Relaxed point defects in Bi2MoO6 (Pca21)

Each is one defect in a periodic cell, named by the atoms that it adds and removes. Nearby atoms may have rearranged, and its site needn't be the most stable one. Unless it was free, the lattice is the bulk crystal's, which may come from another functional.

Pb in place of one Bi atom (Bi31Mo16O96Pb, charge -1), relaxed in r2SCAN:
144
Lattice="0 0 -11.1015 11.0802 0 -5.5507 0 -16.318 0" pbc="T T T"
O 9.84 -12.622 -15.902
O 9.572 -8.207 -15.528
O 9.962 -4.414 -15.497
O 9.762 -16.294 -15.393
O 10.648 -10.509 -14.539
O 7.879 -5.81 -14.542
O 8.778 -2.349 -14.43
Mo 11.042 -12.24 -13.999
Mo 8.273 -4.081 -13.999
Bi 8.438 -9.421 -13.916
Bi 5.656 -6.9 -13.926
Bi 8.175 -15.067 -13.831
Bi 10.944 -1.272 -13.817
O 9.557 -12.631 -13.127
O 6.777 -3.701 -13.136
O 6.609 -11.87 -12.697
O 4.21 -8.15 -12.721
O 6.963 -8.174 -12.719
O 9.689 -8.167 -12.66
O 9.393 -4.452 -12.695
O 3.856 -4.442 -12.688
O 4.092 -16.295 -12.615
O 9.637 -16.29 -12.622
O 6.864 -0.027 -12.619
O 3.202 -10.513 -11.778
O 8.725 -10.54 -11.769
O 5.957 -5.801 -11.77
O 2.291 -13.959 -11.677
O 7.83 -13.97 -11.682
O 5.08 -2.345 -11.678
O 10.611 -2.342 -11.696
Mo 8.354 -12.254 -11.218
Mo 2.81 -12.237 -11.23
Bi 10.969 -9.376 -11.204
Bi 2.639 -6.918 -11.152
Bi 8.202 -6.926 -11.178
Mo 5.604 -4.068 -11.229
Bi 0.139 -15.068 -11.057
Bi 5.68 -15.07 -11.056
Bi 5.41 -9.418 -11.145
Bi 8.457 -1.258 -11.052
Bi 2.911 -1.262 -11.047
O 4.294 -12.629 -10.358
O 7.101 -3.685 -10.37
O 9.84 -12.65 -10.347
O 1.514 -3.698 -10.333
O 1.377 -8.232 -9.976
O 1.681 -11.861 -9.932
O 7.23 -11.888 -9.916
O 6.878 -8.188 -9.945
O 4.118 -8.13 -9.935
O 9.646 -8.128 -9.929
O 4.499 -4.4 -9.908
O 9.981 -4.386 -9.9
O 4.221 -16.298 -9.84
O 9.76 -16.287 -9.842
O 1.455 -0.022 -9.848
O 6.989 -0.028 -9.844
O 5.125 -10.521 -9.013
O 10.647 -10.526 -9
O 2.452 -5.797 -9.026
O 7.891 -5.796 -8.995
O 0.481 -13.957 -8.895
O 6.004 -13.968 -8.891
O 3.229 -2.346 -8.879
O 8.759 -2.328 -8.871
Mo 5.493 -12.24 -8.451
Mo 11.04 -12.24 -8.45
Bi 2.855 -9.378 -8.368
Bi 8.464 -9.415 -8.384
Bi 5.685 -6.905 -8.381
Pb 0.055 -6.749 -8.411
Mo 2.746 -4.088 -8.441
Mo 8.264 -4.071 -8.448
Bi 2.636 -15.065 -8.279
Bi 8.169 -15.064 -8.28
Bi 5.401 -1.266 -8.273
Bi 10.936 -1.262 -8.276
O 3.997 -12.62 -7.587
O 9.555 -12.636 -7.576
O 1.241 -3.757 -7.566
O 6.766 -3.703 -7.583
O 1.086 -11.858 -7.151
O 7.005 -8.179 -7.168
O 4.234 -8.131 -7.172
O 9.772 -8.142 -7.169
O 4.097 -16.292 -7.066
O 9.632 -16.289 -7.067
O 6.608 -11.874 -7.144
O 1.467 -8.215 -7.098
O 3.868 -4.439 -7.134
O 9.389 -4.436 -7.148
O 1.327 -0.028 -7.069
O 6.863 -0.029 -7.068
O 3.212 -10.519 -6.21
O 8.726 -10.528 -6.242
O 5.963 -5.806 -6.216
O 2.292 -13.963 -6.13
O 7.836 -13.965 -6.124
O 0.434 -5.796 -6.078
O 5.077 -2.35 -6.114
O 10.612 -2.343 -6.125
Mo 2.818 -12.243 -5.677
Mo 8.353 -12.242 -5.678
Mo 5.587 -4.079 -5.671
Bi 5.398 -9.415 -5.601
Bi 10.968 -9.422 -5.584
Bi 2.616 -6.913 -5.632
Bi 8.182 -6.916 -5.595
Mo 0.051 -4.064 -5.64
Bi 0.144 -15.063 -5.501
Bi 5.681 -15.067 -5.505
Bi 2.912 -1.26 -5.498
Bi 8.454 -1.258 -5.502
O 4.303 -12.642 -4.806
O 7.077 -3.694 -4.803
O 1.525 -3.635 -4.766
O 1.693 -11.876 -4.376
O 7.225 -11.874 -4.377
O 1.312 -8.17 -4.373
O 4.07 -8.153 -4.394
O 6.83 -8.163 -4.389
O 4.465 -4.435 -4.364
O 4.221 -16.289 -4.291
O 1.453 -0.029 -4.292
O 6.993 -0.026 -4.295
O 5.107 -10.519 -3.461
O 2.343 -5.785 -3.444
O 0.483 -13.966 -3.345
O 6.013 -13.965 -3.339
O 3.254 -2.345 -3.327
Mo 5.495 -12.243 -2.902
Mo 2.732 -4.072 -2.886
Bi 2.885 -9.413 -2.834
Bi 0.126 -6.898 -2.838
Bi 2.631 -15.063 -2.727
Bi 5.402 -1.261 -2.726
O 4.002 -12.623 -2.036
O 1.244 -3.689 -2.009
O 1.088 -11.862 -1.602
O 1.442 -8.176 -1.633
O 1.319 -0.027 -1.518
O 0.417 -5.802 -0.661
Mo 0.038 -4.073 -0.125

Pb in place of one Bi atom (Bi31Mo16O96Pb, charge +1), loosely relaxed in r2SCAN:
144
Lattice="0 0 -11.1015 11.0802 0 -5.5507 0 -16.318 0" pbc="T T T"
O 9.863 -12.718 -15.991
O 9.623 -8.139 -15.486
O 10.005 -4.427 -15.473
O 9.798 -16.231 -15.371
O 10.571 -10.569 -14.571
O 7.887 -5.792 -14.548
O 8.775 -2.323 -14.457
Mo 11.009 -12.284 -14.076
Mo 8.28 -4.06 -14.008
Bi 8.424 -9.407 -13.935
Bi 5.67 -6.887 -13.914
Bi 8.181 -15.038 -13.776
Bi 5.423 -1.254 -13.81
Bi 10.969 -1.281 -13.75
O 9.545 -12.709 -13.178
O 6.794 -3.695 -13.127
O 6.546 -11.887 -12.655
O 6.986 -8.167 -12.705
O 4.207 -8.132 -12.716
O 9.755 -8.143 -12.718
O 3.849 -4.455 -12.681
O 9.416 -4.421 -12.714
O 4.109 -16.291 -12.59
O 9.637 -16.276 -12.586
O 6.867 -0.028 -12.594
O 8.745 -10.548 -11.83
O 5.982 -5.811 -11.779
O 1.987 -13.969 -11.688
O 7.82 -13.965 -11.669
O 3.188 -10.528 -11.748
O 5.097 -2.363 -11.658
O 10.621 -2.339 -11.642
Mo 2.721 -12.221 -11.255
Mo 8.351 -12.246 -11.232
Bi 5.415 -9.386 -11.162
Mo 5.607 -4.09 -11.216
Bi 5.674 -15.082 -11.057
Bi 10.948 -9.417 -11.149
Bi 2.631 -6.883 -11.134
Bi 8.186 -6.891 -11.138
Pb 0.248 -15.215 -10.992
Bi 2.971 -1.334 -11.018
Bi 8.448 -1.241 -11.017
O 4.142 -12.735 -10.359
O 9.847 -12.645 -10.385
O 1.54 -3.68 -10.347
O 7.093 -3.706 -10.345
O 1.589 -11.837 -9.978
O 7.253 -11.846 -9.92
O 1.306 -8.166 -9.933
O 6.859 -8.171 -9.932
O 4.087 -8.129 -9.936
O 9.625 -8.143 -9.946
O 4.481 -4.474 -9.922
O 10.001 -4.437 -9.918
O 4.247 -16.315 -9.819
O 9.75 -16.275 -9.789
O 1.516 -0.153 -9.754
O 6.994 -0.007 -9.826
O 5.049 -10.562 -9.077
O 10.611 -10.499 -9.05
O 0.467 -14.025 -9.043
O 2.337 -5.803 -8.995
O 7.899 -5.813 -8.984
O 6.04 -13.932 -8.896
O 3.306 -2.388 -8.883
O 8.784 -2.342 -8.857
Mo 11.028 -12.222 -8.49
Mo 5.486 -12.233 -8.441
Bi 2.893 -9.401 -8.378
Bi 8.442 -9.417 -8.37
Bi 0.12 -6.896 -8.367
Bi 5.682 -6.892 -8.357
Mo 2.744 -4.088 -8.432
Mo 8.278 -4.076 -8.435
Bi 8.17 -14.994 -8.279
Bi 5.46 -1.258 -8.264
Bi 10.957 -1.221 -8.254
Bi 2.67 -15.109 -8.248
O 4.01 -12.657 -7.569
O 9.539 -12.608 -7.626
O 1.256 -3.671 -7.568
O 6.78 -3.71 -7.574
O 1.076 -11.95 -7.242
O 1.453 -8.163 -7.161
O 4.228 -8.149 -7.161
O 9.764 -8.141 -7.163
O 6.583 -11.78 -7.148
O 6.988 -8.184 -7.148
O 3.851 -4.488 -7.127
O 9.401 -4.445 -7.136
O 6.928 -0.016 -7.059
O 4.133 -16.306 -7.048
O 9.781 -16.089 -6.968
O 1.34 -0.047 -7.016
O 3.19 -10.529 -6.263
O 7.755 -13.906 -6.181
O 8.742 -10.513 -6.217
O 0.43 -5.798 -6.216
O 5.98 -5.812 -6.206
O 2.292 -13.984 -6.109
O 5.059 -2.369 -6.117
O 10.61 -2.333 -6.108
Mo 2.802 -12.25 -5.695
Mo 8.349 -12.238 -5.678
Mo 0.051 -4.072 -5.662
Mo 5.594 -4.08 -5.662
Bi 5.406 -9.41 -5.596
Bi 10.942 -9.398 -5.61
Bi 2.631 -6.891 -5.592
Bi 8.17 -6.887 -5.588
Bi 0.154 -15.06 -5.466
Bi 5.675 -15.065 -5.487
Bi 2.924 -1.27 -5.469
Bi 8.469 -1.218 -5.466
O 4.265 -12.632 -4.785
O 1.54 -3.694 -4.793
O 7.087 -3.675 -4.808
O 1.643 -11.845 -4.436
O 1.314 -8.175 -4.378
O 6.845 -8.162 -4.383
O 4.073 -8.148 -4.384
O 4.479 -4.454 -4.355
O 4.216 -16.285 -4.264
O 7.274 -11.875 -4.342
O 6.999 -0.021 -4.278
O 1.44 -0.047 -4.235
O 0.495 -13.94 -3.353
O 5.085 -10.546 -3.429
O 2.342 -5.806 -3.438
O 5.992 -13.955 -3.333
O 3.26 -2.362 -3.329
Mo 5.438 -12.262 -2.862
Mo 2.733 -4.079 -2.885
Bi 2.878 -9.386 -2.84
Bi 0.126 -6.884 -2.809
Bi 2.642 -15.071 -2.711
O 3.932 -12.692 -2.003
O 1.24 -3.683 -2.025
O 1.073 -11.781 -1.658
O 1.442 -8.167 -1.605
O 1.364 -0.064 -1.457
O 0.431 -5.792 -0.666
Mo 0.051 -4.059 -0.12

Pb in place of one Bi atom (Bi63Mo32O192Pb, atomic moments summing to 0.9 μB), relaxed in r2SCAN:
288
Lattice="-11.0802 0 11.1015 11.0802 0 11.1015 0 16.318 0" pbc="T T T"
O -1.067 11.836 1.192
O -0.427 5.816 2.103
O 0.479 2.368 2.211
Mo -0.039 4.087 2.656
Bi -2.635 6.907 2.742
Pb 0.158 9.392 2.733
Bi 2.634 1.258 2.827
Bi -0.139 15.066 2.822
O -1.527 3.706 3.524
O 1.237 12.634 3.529
O 3.843 11.853 3.945
O -1.449 0.024 4.04
O 1.086 4.469 3.953
O 1.488 8.074 4.004
O -1.332 8.176 3.967
O -1.702 11.865 3.963
O 1.322 16.296 4.04
O -2.348 5.81 4.878
O 3.222 5.8 4.887
O 0.423 10.515 4.854
O -3.248 2.366 4.979
O 2.293 2.362 4.979
O -0.482 13.959 4.983
Mo -2.727 4.085 5.431
Mo 2.819 4.076 5.434
Mo 0.036 12.242 5.424
Bi -0.112 6.908 5.516
Bi 5.423 6.895 5.519
Bi -2.89 9.418 5.513
Bi 2.648 9.393 5.501
Bi -5.403 1.258 5.602
Bi 0.137 1.255 5.603
Bi -2.636 15.064 5.603
Bi 2.908 15.061 5.602
O -1.238 3.7 6.299
O 4.304 3.685 6.305
O -4.011 12.623 6.301
O 1.523 12.618 6.296
O -3.852 4.46 6.73
O 1.692 4.458 6.73
O -4.217 8.141 6.721
O 1.319 8.142 6.74
O -1.446 8.185 6.728
O 4.09 8.167 6.719
O -6.623 11.86 6.729
O -1.084 11.856 6.725
O 4.458 11.861 6.727
O -1.322 0.023 6.816
O 4.22 0.022 6.815
O -4.092 16.297 6.817
O 1.449 16.296 6.816
O -5.968 5.812 7.654
O -0.424 5.811 7.659
O 5.113 5.807 7.653
O -3.202 10.508 7.657
O 2.339 10.509 7.653
O -5.061 2.365 7.763
O 0.478 2.363 7.761
O 6.023 2.362 7.766
O -2.293 13.953 7.763
O 3.245 13.953 7.758
Mo -5.58 4.084 8.207
Mo -0.04 4.083 8.207
Mo 5.501 4.081 8.209
Mo -2.814 12.235 8.208
Mo 2.726 12.232 8.205
Bi -8.173 6.901 8.289
Bi -2.63 6.905 8.289
Bi 2.905 6.9 8.297
Bi -5.401 9.415 8.29
Bi 0.138 9.42 8.294
Bi 5.674 9.417 8.289
Bi -2.907 1.258 8.379
Bi 2.632 1.258 8.378
Bi 8.174 1.256 8.379
Bi -5.678 15.061 8.378
Bi -0.138 15.059 8.378
Bi 5.401 15.059 8.377
O -7.071 3.703 9.074
O -1.53 3.703 9.075
O 4.011 3.701 9.077
O -4.303 12.614 9.078
O 1.236 12.614 9.073
O 6.779 12.616 9.074
O -4.458 4.464 9.506
O 1.083 4.462 9.506
O 6.623 4.464 9.507
O -4.083 8.142 9.498
O 1.457 8.143 9.504
O 6.996 8.148 9.498
O -6.856 8.177 9.499
O -1.311 8.175 9.501
O 4.228 8.176 9.496
O 9.388 11.85 9.509
O -7.231 11.852 9.504
O -1.69 11.854 9.506
O 3.85 11.852 9.504
O -6.987 0.025 9.591
O -1.447 0.023 9.592
O 4.093 0.023 9.591
O -4.217 16.293 9.592
O 1.322 16.294 9.592
O 6.863 16.294 9.592
O -7.878 5.812 10.433
O -2.338 5.812 10.435
O 3.202 5.811 10.436
O 8.74 5.815 10.436
O -5.112 10.505 10.436
O 0.433 10.506 10.439
O 5.971 10.507 10.432
O -8.788 2.367 10.53
O -3.247 2.364 10.531
O 2.293 2.364 10.532
O 7.835 2.365 10.533
O -6.023 13.95 10.532
O -0.477 13.954 10.531
O 5.06 13.954 10.529
Mo -8.266 4.084 10.981
Mo -2.725 4.082 10.981
Mo 2.814 4.082 10.982
Mo 8.354 4.084 10.982
Mo -5.506 12.231 10.984
Mo 0.043 12.236 10.982
Mo 5.581 12.237 10.98
Bi -5.667 6.902 11.069
Bi -0.127 6.901 11.068
Bi 5.413 6.904 11.068
Bi 10.951 6.903 11.064
Bi -8.429 9.41 11.061
Bi -2.896 9.415 11.066
Bi 2.642 9.418 11.069
Bi 8.178 9.429 11.066
Bi -10.943 1.26 11.151
Bi -5.4 1.255 11.152
Bi 0.138 1.256 11.153
Bi 5.678 1.256 11.152
Bi -8.173 15.065 11.15
Bi -2.632 15.06 11.152
Bi 2.907 15.063 11.152
Bi 8.446 15.062 11.152
O -1.237 3.697 11.85
O 9.843 3.701 11.85
O 7.069 12.623 11.846
O -6.779 3.696 11.85
O 4.302 3.696 11.85
O -9.547 12.628 11.851
O -4.02 12.619 11.855
O 1.531 12.623 11.85
O -9.391 4.461 12.279
O -3.849 4.456 12.281
O 1.69 4.457 12.281
O 7.231 4.46 12.282
O -9.737 8.116 12.258
O -4.213 8.138 12.274
O 1.322 8.141 12.276
O 6.863 8.146 12.272
O -6.982 8.179 12.277
O -1.447 8.177 12.274
O 4.091 8.177 12.274
O 9.632 8.187 12.27
O -6.638 11.85 12.278
O -1.082 11.862 12.281
O 4.458 11.861 12.28
O -6.86 0.023 12.365
O -1.321 0.021 12.366
O 4.219 0.023 12.365
O 9.759 0.025 12.365
O -9.632 16.299 12.365
O -4.09 16.295 12.366
O 1.449 16.296 12.367
O 6.99 16.296 12.367
O -5.96 5.808 13.205
O -0.426 5.811 13.205
O 5.113 5.812 13.203
O -8.78 10.508 13.204
O -3.197 10.506 13.202
O 2.34 10.508 13.204
O 7.867 10.513 13.202
O -5.058 2.361 13.312
O 0.478 2.363 13.314
O 6.019 2.365 13.313
O -7.836 13.958 13.317
O -2.294 13.954 13.313
O 3.247 13.956 13.314
O 8.792 13.95 13.305
Mo -5.577 4.079 13.757
Mo -0.041 4.082 13.757
Mo 5.498 4.084 13.756
Bi -2.63 6.9 13.842
Bi 2.906 6.902 13.843
Bi -5.4 9.413 13.839
Bi 0.137 9.416 13.842
Bi 5.673 9.419 13.843
Mo -8.363 12.245 13.756
Mo -2.813 12.235 13.757
Mo 2.727 12.237 13.757
Mo 8.264 12.236 13.758
Bi -2.905 1.256 13.929
Bi 2.632 1.258 13.929
Bi 8.171 1.26 13.93
Bi -8.168 6.886 13.858
Bi -5.676 15.062 13.928
Bi -0.137 15.06 13.929
Bi 5.402 15.062 13.929
O -7.068 3.698 14.624
O -1.53 3.703 14.626
O 4.008 3.704 14.625
O -4.302 12.614 14.625
O 1.237 12.616 14.625
O 6.774 12.623 14.624
O -4.076 8.143 15.048
O 1.457 8.143 15.049
O 6.992 8.142 15.047
O -6.836 8.168 15.048
O -1.311 8.174 15.049
O -6.985 0.025 15.142
O -1.446 0.023 15.143
O 4.092 0.025 15.143
O -4.456 4.459 15.057
O 1.082 4.464 15.056
O 6.619 4.464 15.055
O 4.225 8.176 15.05
O -1.691 11.854 15.057
O 3.848 11.856 15.056
O -4.216 16.293 15.142
O 1.323 16.295 15.143
O 6.862 16.296 15.143
O -2.339 5.811 15.986
O 3.2 5.812 15.986
O -5.11 10.505 15.983
O 0.432 10.507 15.985
O 5.969 10.51 15.981
O -3.244 2.363 16.083
O 2.292 2.365 16.082
O -6.021 13.95 16.078
O -0.478 13.953 16.082
O 5.06 13.955 16.083
Mo -2.725 4.082 16.533
Mo 2.813 4.083 16.532
Mo -5.498 12.234 16.53
Mo 0.043 12.235 16.532
Mo 5.582 12.237 16.532
Bi -0.127 6.901 16.618
Bi 5.413 6.902 16.618
Bi -2.896 9.418 16.618
Bi 2.643 9.416 16.617
Bi -5.4 1.255 16.705
Bi 0.138 1.255 16.705
Bi -2.631 15.06 16.704
Bi 2.909 15.062 16.704
O -1.237 3.697 17.401
O 4.301 3.697 17.401
O -4.011 12.621 17.401
O 1.53 12.623 17.4
O -3.85 4.457 17.832
O 1.689 4.459 17.832
O -4.218 8.143 17.826
O 1.322 8.14 17.823
O -1.449 8.177 17.823
O 4.092 8.178 17.826
O -1.081 11.859 17.832
O -1.319 0.019 17.918
O 4.22 0.023 17.917
O -4.089 16.294 17.918
O 1.449 16.295 17.919
O -0.428 5.813 18.755
O -3.2 10.507 18.754
O 2.338 10.508 18.752
O 0.478 2.365 18.866
O -2.291 13.953 18.865
O 3.249 13.955 18.864
Mo -0.041 4.085 19.308
Mo -2.811 12.234 19.309
Mo 2.727 12.236 19.307
Bi -2.634 6.907 19.395
Bi 0.138 9.415 19.389
Bi 2.632 1.258 19.479
Bi -0.137 15.059 19.482
O -1.531 3.706 20.177
O 1.239 12.62 20.174
O 1.081 4.468 20.607
O 1.457 8.142 20.596
O -1.313 8.179 20.6
O -1.446 0.022 20.695
O 1.323 16.295 20.694
O 0.442 10.51 21.524
O -0.483 13.944 21.639
Mo 0.047 12.228 22.087

Sb in place of one Mo atom (Bi32Mo15O96Sb, charge -1), loosely relaxed in r2SCAN:
144
Lattice="0 0 -11.1015 11.0802 0 -5.5507 0 -16.318 0" pbc="T T T"
O 9.835 -12.629 -15.902
O 9.627 -8.135 -15.476
O 9.993 -4.454 -15.48
O 9.758 -16.292 -15.384
O 10.651 -10.51 -14.555
O 7.906 -5.809 -14.533
O 8.78 -2.361 -14.438
Mo 11.04 -12.235 -14
Mo 8.289 -4.084 -14.007
Bi 8.431 -9.392 -13.899
Bi 5.669 -6.899 -13.906
Bi 8.16 -15.062 -13.835
Bi 10.947 -1.26 -13.784
O 9.55 -12.613 -13.126
O 6.823 -3.725 -13.106
O 3.842 -4.433 -12.802
O 6.627 -11.855 -12.694
O 6.986 -8.165 -12.705
O 4.216 -8.131 -12.704
O 9.769 -8.138 -12.697
O 9.479 -4.454 -12.718
O 4.089 -16.292 -12.611
O 9.623 -16.28 -12.61
O 6.847 -0.008 -12.624
O 3.203 -10.513 -11.767
O 8.741 -10.505 -11.762
O 5.921 -5.82 -11.766
O 2.291 -13.955 -11.678
O 7.833 -13.951 -11.671
O 5.048 -2.366 -11.696
O 10.606 -2.236 -11.585
Mo 2.815 -12.237 -11.223
Mo 8.356 -12.237 -11.222
Bi 2.631 -6.902 -11.153
Mo 5.534 -4.089 -11.237
Bi 5.684 -15.077 -11.054
Bi 5.424 -9.399 -11.147
Bi 10.95 -9.408 -11.138
Bi 8.213 -6.832 -11.053
Bi 8.487 -1.285 -11.052
Bi 2.895 -1.25 -11.069
Bi 0.141 -15.07 -11.04
O 9.844 -12.628 -10.353
O 7.012 -3.727 -10.356
O 4.294 -12.63 -10.343
O 1.518 -3.689 -10.336
O 4.214 -16.306 -9.851
O 1.682 -11.865 -9.928
O 7.233 -11.866 -9.919
O 1.318 -8.169 -9.925
O 6.859 -8.178 -9.924
O 4.079 -8.145 -9.944
O 9.632 -8.132 -9.917
O 9.848 -4.655 -9.946
O 4.383 -4.44 -9.944
O 9.745 -16.277 -9.831
O 1.453 -0.029 -9.835
O 6.986 -0.022 -9.826
O 5.115 -10.511 -9.008
O 10.645 -10.508 -8.999
O 7.828 -5.877 -8.955
O 2.332 -5.806 -8.989
O 0.473 -13.954 -8.89
O 6.014 -13.952 -8.881
O 3.215 -2.362 -8.865
O 8.829 -2.38 -8.926
Mo 8.363 -4.122 -8.5
Mo 5.5 -12.233 -8.444
Mo 11.04 -12.236 -8.449
Bi 2.915 -9.418 -8.369
Bi 8.441 -9.419 -8.35
Bi 5.684 -6.896 -8.366
Mo 2.714 -4.082 -8.445
Bi 2.657 -15.083 -8.264
Bi 8.175 -15.069 -8.288
Bi 0.139 -6.89 -8.313
Bi 5.416 -1.26 -8.28
Bi 10.946 -1.259 -8.298
O 4.009 -12.611 -7.571
O 9.551 -12.614 -7.578
O 1.183 -3.717 -7.556
O 6.855 -3.724 -7.615
O 1.466 -8.193 -7.154
O 4.24 -8.164 -7.163
O 3.834 -4.461 -7.157
O 9.432 -4.488 -7.155
O 4.123 -16.291 -7.079
O 9.636 -16.293 -7.068
O 1.082 -11.853 -7.149
O 6.622 -11.845 -7.147
O 6.995 -8.181 -7.149
O 9.756 -8.133 -7.149
O 1.322 -0.022 -7.062
O 6.877 -0.037 -7.062
O 3.197 -10.51 -6.211
O 8.74 -10.508 -6.218
O 5.98 -5.813 -6.242
O 2.292 -13.957 -6.12
O 7.826 -13.947 -6.125
O 0.483 -5.928 -6.142
O 5.103 -2.371 -6.147
O 10.596 -2.365 -6.127
Sb 0.015 -4.087 -5.764
Mo 2.81 -12.237 -5.67
Mo 8.349 -12.238 -5.67
Mo 5.627 -4.081 -5.695
Bi 5.404 -9.407 -5.581
Bi 10.953 -9.401 -5.579
Bi 2.605 -6.867 -5.584
Bi 8.192 -6.909 -5.602
Bi 0.142 -15.074 -5.503
Bi 5.652 -15.09 -5.515
Bi 8.457 -1.247 -5.514
Bi 2.86 -1.346 -5.438
O 4.29 -12.626 -4.793
O 7.105 -3.715 -4.789
O 1.609 -3.562 -4.778
O 1.677 -11.864 -4.375
O 7.227 -11.861 -4.369
O 1.325 -8.188 -4.372
O 6.864 -8.168 -4.384
O 4.092 -8.144 -4.359
O 4.474 -4.439 -4.424
O 4.22 -16.297 -4.278
O 1.44 -0.042 -4.277
O 6.992 -0.024 -4.299
O 2.288 -5.799 -3.48
O 5.11 -10.515 -3.44
O 0.475 -13.959 -3.337
O 6.013 -13.955 -3.34
O 3.261 -2.303 -3.323
Mo 2.658 -4.049 -2.974
Mo 5.502 -12.238 -2.891
Bi 2.895 -9.403 -2.821
Bi 0.12 -6.873 -2.845
Bi 2.639 -15.065 -2.725
Bi 5.391 -1.256 -2.736
O 4.013 -12.624 -2.019
O 1.226 -3.684 -2.011
O 1.082 -11.854 -1.601
O 1.455 -8.167 -1.608
O 1.33 -0.029 -1.509
O 0.442 -5.804 -0.666
Mo 0.041 -4.08 -0.123

Sb in place of one Mo atom (Bi32Mo15O96Sb, charge +1), loosely relaxed in r2SCAN:
144
Lattice="0 0 -11.1015 11.0802 0 -5.5507 0 -16.318 0" pbc="T T T"
O 9.823 -12.622 -15.879
O 9.742 -16.227 -15.407
O 9.662 -8.149 -15.44
O 10.007 -4.456 -15.449
O 10.618 -10.504 -14.533
O 7.927 -5.74 -14.443
O 8.811 -2.33 -14.433
Mo 11.035 -12.229 -13.99
Bi 8.126 -15.003 -13.854
Bi 8.412 -9.462 -13.882
Bi 5.669 -6.9 -13.882
Mo 8.316 -4.024 -13.942
Bi 10.971 -1.141 -13.882
O 9.564 -12.62 -13.097
O 6.916 -3.634 -12.957
O 3.847 -4.48 -12.844
O 6.609 -11.854 -12.682
O 6.984 -8.19 -12.692
O 9.736 -8.175 -12.701
O 4.232 -8.142 -12.693
O 9.565 -4.35 -12.654
O 4.088 -16.275 -12.613
O 9.6 -16.226 -12.645
O 6.87 -0.003 -12.606
O 8.719 -10.509 -11.768
O 5.975 -5.768 -11.753
O 2.288 -13.94 -11.667
O 7.82 -13.942 -11.654
O 3.206 -10.482 -11.738
O 4.978 -2.376 -11.725
O 10.686 -2.071 -11.617
Mo 2.803 -12.22 -11.214
Mo 8.339 -12.235 -11.2
Bi 8.215 -6.945 -11.165
Mo 5.502 -4.067 -11.221
Bi 8.464 -1.197 -11.172
Bi 0.133 -14.999 -11.06
Bi 5.399 -9.437 -11.115
Bi 10.952 -9.433 -11.105
Bi 2.631 -6.912 -11.146
Bi 2.876 -1.23 -11.072
Bi 5.664 -15.058 -11.04
O 10.461 -5.333 -10.361
O 1.51 -3.658 -10.364
O 4.276 -12.608 -10.327
O 9.826 -12.612 -10.325
O 6.817 -3.625 -10.163
O 4.243 -4.499 -10.025
O 7.212 -11.853 -9.904
O 1.656 -11.838 -9.935
O 1.288 -8.203 -9.924
O 4.078 -8.152 -9.908
O 6.852 -8.173 -9.919
O 9.611 -8.168 -9.912
O 1.434 -16.294 -9.849
O 4.194 -16.288 -9.848
O 9.71 -16.3 -9.833
O 6.976 -0.04 -9.828
O 9.241 -2.953 -9.298
O 5.1 -10.501 -8.97
O 10.623 -10.494 -8.973
O 2.289 -5.84 -9.035
O 7.871 -5.761 -9.017
O 5.991 -13.952 -8.876
O 0.474 -13.938 -8.908
O 3.209 -2.38 -8.884
Bi 0.077 -7.012 -8.462
Mo 2.773 -4.132 -8.541
Mo 5.49 -12.233 -8.425
Mo 11.034 -12.225 -8.434
Bi 5.636 -6.941 -8.404
Mo 8.287 -4.129 -8.366
Bi 8.169 -15.065 -8.293
Bi 2.657 -15.01 -8.262
Bi 2.897 -9.424 -8.311
Bi 8.425 -9.431 -8.343
Bi 5.392 -1.228 -8.28
Bi 11.004 -1.224 -8.314
O 1.182 -3.782 -7.631
O 4 -12.605 -7.548
O 9.561 -12.606 -7.544
O 7.002 -3.311 -7.454
O 1.102 -11.837 -7.161
O 3.868 -4.505 -7.245
O 1.302 -16.262 -7.089
O 4.104 -16.25 -7.065
O 6.616 -11.857 -7.129
O 1.419 -8.17 -7.142
O 9.725 -8.162 -7.094
O 4.23 -8.132 -7.133
O 6.99 -8.141 -7.149
O 9.427 -4.627 -7.106
O 6.859 -0.023 -7.056
O 9.612 0 -7.099
O 6.149 -5.635 -6.374
O 3.203 -10.482 -6.195
O 8.712 -10.507 -6.185
O 10.549 -2.405 -6.157
O 7.83 -13.956 -6.116
O 2.271 -13.938 -6.099
O 4.998 -2.374 -6.096
Sb 0.143 -3.883 -5.967
O 0.301 -5.931 -5.928
Mo 2.795 -12.216 -5.661
Mo 8.334 -12.247 -5.652
Bi 10.941 -9.477 -5.59
Bi 5.423 -9.41 -5.561
Bi 8.207 -6.918 -5.608
Mo 5.617 -4.041 -5.645
Bi 5.639 -15.06 -5.522
Bi 0.133 -15.036 -5.495
Bi 2.639 -6.924 -5.521
Bi 2.868 -1.298 -5.454
Bi 8.432 -1.219 -5.514
O 1.666 -3.557 -4.865
O 4.266 -12.602 -4.771
O 7.009 -3.635 -4.628
O 4.43 -4.586 -4.473
O 7.205 -11.888 -4.35
O 1.649 -11.831 -4.382
O 4.098 -8.125 -4.355
O 6.861 -8.141 -4.374
O 4.206 -16.275 -4.272
O 6.97 -16.314 -4.291
O 1.327 -8.224 -4.342
O 1.421 -0.008 -4.256
O 2.249 -5.825 -3.478
O 5.128 -10.488 -3.44
O 3.296 -2.344 -3.372
O 5.964 -13.954 -3.306
O 0.475 -13.941 -3.329
Mo 2.664 -4.072 -2.992
Mo 5.485 -12.226 -2.879
Bi 2.911 -9.448 -2.778
Bi 0.148 -6.923 -2.773
Bi 2.655 -15.021 -2.727
Bi 5.38 -1.239 -2.749
O 3.983 -12.571 -2.012
O 1.231 -3.686 -2.049
O 1.097 -11.829 -1.602
O 1.462 -8.236 -1.56
O 1.325 -16.316 -1.521
O 0.481 -5.824 -0.631
Mo 0.026 -4.087 -0.117
